Relaxed structures: I-42m Ag2ZnSnS4(001) on P63/mmc CuScO2(11-20)

2 cells of Ag2ZnSnS4(001) on 1 of CuScO2(11-20), with [010] along [1-100]; the film is strained by +4.4% and +2.1% in the plane and −4.3% along its normal. The learned potential PET-MAD placed the film on the substrate, for up to three pairs of terminations. DFT then relaxed up to 6 Å on each side of the interface, with the rest of the substrate held and the rest of the film rigid, and the same atoms of each slab alone.

The interface (16 Ag, 24 Cu, 48 O, 32 S, 24 Sc, 8 Sn and 8 Zn atoms), relaxed in r2SCAN+rVV10:
160
Lattice="5.5636 0 0 0 11.3781 0 0 0 53.76" pbc="T T F"
O 1.075 1.029 6.502
O 1.072 4.646 6.512
O 4.488 6.72 6.506
O 4.487 10.335 6.512
Cu 1.067 2.837 6.642
Sc 2.779 5.684 6.622
Cu 4.499 8.527 6.645
Sc 2.78 11.372 6.622
Sc 5.561 5.685 7.936
Sc 5.562 11.375 7.934
O 3.709 1.027 8.051
Cu 3.661 2.841 8.104
O 3.707 4.657 8.056
O 1.852 6.717 8.052
Cu 1.897 8.531 8.105
O 1.853 10.347 8.056
O 0.929 1.013 9.64
Cu 0.94 2.843 9.621
O 0.928 4.675 9.643
O 4.634 6.702 9.641
Cu 4.628 8.533 9.621
O 4.635 10.365 9.641
Sc 2.781 0.001 9.692
Sc 2.781 5.688 9.692
Sc 0 0 11.236
O 3.709 1.02 11.236
Cu 3.709 2.845 11.236
O 3.709 4.669 11.236
Sc 0 5.689 11.236
O 1.855 6.709 11.236
Cu 1.855 8.534 11.236
O 1.855 10.358 11.236
Sc 2.782 0 12.842
O 0.927 1.02 12.842
Cu 0.927 2.845 12.842
O 0.927 4.669 12.842
Sc 2.782 5.689 12.842
O 4.636 6.709 12.842
Cu 4.636 8.534 12.842
O 4.636 10.358 12.842
Sc 0 0 14.448
O 3.709 1.02 14.448
Cu 3.709 2.845 14.448
O 3.709 4.669 14.448
Sc 0 5.689 14.448
O 1.855 6.709 14.448
Cu 1.855 8.534 14.448
O 1.855 10.358 14.448
Sc 2.782 0 16.054
O 0.927 1.02 16.054
Cu 0.927 2.845 16.054
O 0.927 4.669 16.054
Sc 2.782 5.689 16.054
O 4.636 6.709 16.054
Cu 4.636 8.534 16.054
O 4.636 10.358 16.054
Sc 0 0 17.66
O 3.709 1.02 17.66
Cu 3.709 2.845 17.66
O 3.709 4.669 17.66
Sc 0 5.689 17.66
O 1.855 6.709 17.66
Cu 1.855 8.534 17.66
O 1.855 10.358 17.66
Sc 2.779 0.001 19.263
O 0.921 1.03 19.251
Cu 0.917 2.85 19.263
O 0.93 4.67 19.265
Sc 2.787 5.693 19.278
O 4.644 6.712 19.265
Cu 4.652 8.532 19.252
O 4.636 10.351 19.253
Sc 5.552 0.011 20.823
O 3.71 1.021 20.824
Sc 0.011 5.692 20.847
O 1.834 10.359 20.833
Cu 3.733 2.851 20.88
O 3.721 4.681 20.866
O 1.858 6.71 20.864
Cu 1.824 8.534 20.887
O 0.912 1.042 22.447
Cu 0.876 2.854 22.399
O 0.939 4.665 22.481
Sc 2.797 5.696 22.54
O 4.672 6.72 22.495
Cu 4.714 8.53 22.463
O 4.646 10.341 22.469
Sc 2.762 11.36 22.495
Cu 3.891 2.902 23.683
O 3.846 1.102 23.793
Cu 1.687 8.573 23.78
Sc 5.563 0.01 23.94
O 1.712 10.375 23.915
O 3.838 4.673 23.95
Sc 0.006 5.661 23.992
O 1.731 6.758 23.973
Ag 3.239 7.347 25.638
Ag 3.276 1.732 25.991
S 1.764 3.447 26.601
S 4.981 0.162 26.738
S 4.932 5.996 26.664
S 1.89 9.102 26.755
Zn 3.357 4.636 27.929
Sn 0.625 1.855 28.052
Sn 0.663 7.537 28.095
Zn 3.381 10.307 28.072
S 2.039 0.399 29.403
S 4.702 3.28 29.355
S 2.067 6.019 29.382
S 4.745 8.934 29.431
Ag 3.393 1.816 30.952
Ag 0.603 4.662 30.972
Ag 3.393 7.505 30.952
Ag 0.603 10.351 30.972
S 4.8 0.423 32.528
S 1.964 3.197 32.526
S 4.8 6.112 32.528
S 1.964 8.886 32.526
Zn 0.597 1.814 33.87
Sn 3.379 4.657 33.871
Zn 0.597 7.503 33.87
Sn 3.379 10.346 33.871
S 1.97 0.433 35.214
S 4.804 3.206 35.217
S 1.97 6.122 35.214
S 4.804 8.895 35.217
Ag 3.385 1.817 36.788
Ag 0.611 4.66 36.769
Ag 3.385 7.506 36.788
Ag 0.611 10.349 36.769
S 4.746 0.352 38.343
S 2.018 3.267 38.344
S 4.746 6.042 38.343
S 2.018 8.956 38.344
Sn 0.597 1.812 39.687
Zn 3.379 4.659 39.686
Sn 0.597 7.501 39.687
Zn 3.379 10.348 39.686
S 2.022 0.362 41.033
S 4.752 3.278 41.031
S 2.022 6.051 41.033
S 4.752 8.967 41.031
Ag 3.393 1.816 42.585
Ag 0.603 4.662 42.604
Ag 3.393 7.505 42.585
Ag 0.603 10.351 42.604
S 4.831 0.421 44.168
S 1.951 3.221 44.167
S 4.831 6.11 44.168
S 1.951 8.91 44.167
Sn 3.389 4.666 45.512
Sn 3.389 10.355 45.512
Zn 0.608 1.823 45.559
Zn 0.608 7.512 45.559
S 2.206 0.625 46.909
S 4.58 3.022 46.911
S 2.206 6.315 46.909
S 4.58 8.711 46.911
Ag 0.606 4.674 47.276
Ag 0.606 10.363 47.276

The strained slab of I-42m Ag2ZnSnS4(001) alone (16 Ag, 32 S, 8 Sn and 8 Zn atoms), relaxed in r2SCAN+rVV10:
64
Lattice="5.5636 0 0 0 11.3781 0 0 0 34.56" pbc="T T F"
Ag 3.385 1.825 6.745
Ag 3.385 7.513 6.742
S 4.983 0.182 7.155
S 1.788 3.468 7.155
S 4.984 5.872 7.152
S 1.787 9.156 7.152
Zn 3.387 4.67 8.499
Sn 0.605 7.513 8.549
Zn 3.385 10.358 8.499
Sn 0.605 1.824 8.551
S 2.043 0.381 9.896
S 4.732 3.27 9.894
S 2.042 6.07 9.897
S 4.733 8.959 9.894
Ag 3.396 1.823 11.452
Ag 0.607 4.669 11.471
Ag 3.396 7.512 11.452
Ag 0.607 10.358 11.471
S 4.803 0.43 13.027
S 1.968 3.204 13.026
S 4.803 6.119 13.027
S 1.968 8.893 13.026
Zn 0.6 1.821 14.37
Sn 3.382 4.664 14.37
Zn 0.6 7.51 14.37
Sn 3.382 10.353 14.37
S 1.973 0.44 15.714
S 4.807 3.213 15.717
S 1.973 6.129 15.714
S 4.807 8.902 15.717
Ag 3.388 1.824 17.288
Ag 0.614 4.667 17.268
Ag 3.388 7.513 17.288
Ag 0.614 10.356 17.268
S 4.75 0.359 18.842
S 2.021 3.274 18.844
S 4.75 6.048 18.842
S 2.021 8.963 18.844
Sn 0.6 1.819 20.187
Zn 3.382 4.666 20.186
Sn 0.6 7.508 20.187
Zn 3.382 10.355 20.186
S 2.025 0.369 21.533
S 4.755 3.285 21.53
S 2.025 6.058 21.533
S 4.755 8.974 21.53
Ag 3.396 1.823 23.085
Ag 0.607 4.669 23.104
Ag 3.396 7.512 23.085
Ag 0.607 10.358 23.104
S 4.835 0.428 24.668
S 1.954 3.228 24.667
S 4.835 6.117 24.668
S 1.954 8.917 24.667
Sn 3.393 4.673 26.012
Sn 3.393 10.362 26.012
Zn 0.611 1.83 26.059
Zn 0.611 7.519 26.059
S 2.209 0.632 27.408
S 4.584 3.029 27.411
S 2.209 6.322 27.408
S 4.584 8.718 27.411
Ag 0.609 4.681 27.776
Ag 0.609 10.37 27.776
